Cubic Fr2TlRhF6 from first principles

The starting structure is a guess, made by putting other elements into another crystal's structure, with its cell estimated from like compounds, by learned potentials and a fit to DFT's volumes.

Structure relaxed by HSE06 in our DFT code. Relaxed separately: r2SCAN (our DFT code), r2SCAN+SOC (our DFT code) and the machine-learned potential PET-MAD-S 1.6.

Computing times, on virtual CPUs of a shared AMD EPYC server
Method | k-points | One run
HSE06 (our DFT code) | 5×5×5 | 55 s on 4 CPUs
HSE06 (VASP) | 3×3×3 | not given
r2SCAN (our DFT code) | 5×5×5 | 31 s on 1 CPU
TM (VASP) | 5×5×5 | not given
r2SCAN+SOC (our DFT code) | 5×5×5 | 37 s on 2 CPUs
PET-MAD-S 1.6 | n/a | under 1 s on 1 CPU
One run is the wall time to compute the 10-atom cell from scratch, at fixed geometry with those k-points, plus any analysis of its bands, orbitals and charges, which differs between methods. Semilocal runs correct the energies, forces and stresses of HSE06 (VASP) for a coarse k-mesh, and a single run's time leaves them out.

Property | Method and value
Band gap (eV) | HSE06 gives 4.32, r2SCAN gives 2.51, r2SCAN+SOC gives 2.28
Formation energy (eV/atom) | HSE06 gives −2.293, r2SCAN gives −2.390, r2SCAN+SOC gives −2.372, PET-MAD-S 1.6 gives −2.442
Volume per atom (Å³) | HSE06 gives 20.76, r2SCAN gives 20.14, r2SCAN+SOC gives 20.12, PET-MAD-S 1.6 gives 20.14
Bulk modulus (GPa) | PET-MAD-S 1.6 gives 40
Harmonic-mean electron mass (m_e) | r2SCAN gives 1.046
Shear modulus (GPa) | PET-MAD-S 1.6 gives 19
Debye temperature from elasticity (K) | PET-MAD-S 1.6 gives 199
Highest TO phonon at Γ (cm⁻¹) | PET-MAD-S 1.6 gives 460

In HSE06 the gap is nearly direct; the valence edge is mainly Rh d and F p.

At 0 K, PBEsol in our DFT code finds no imaginary vibration at the zone centre.

The crystal is cubic, Fm-3m (No. 225), with a = 9.400 Å. Its sites are F 24e (0, 0, 0.289); Rh 4b (0, 0, 1/2); Tl 4a (0, 0, 0); Fr 8c (1/4, 1/4, 1/4). Tl has 6 F at 2.71 Å; Rh has 6 F at 1.99 Å.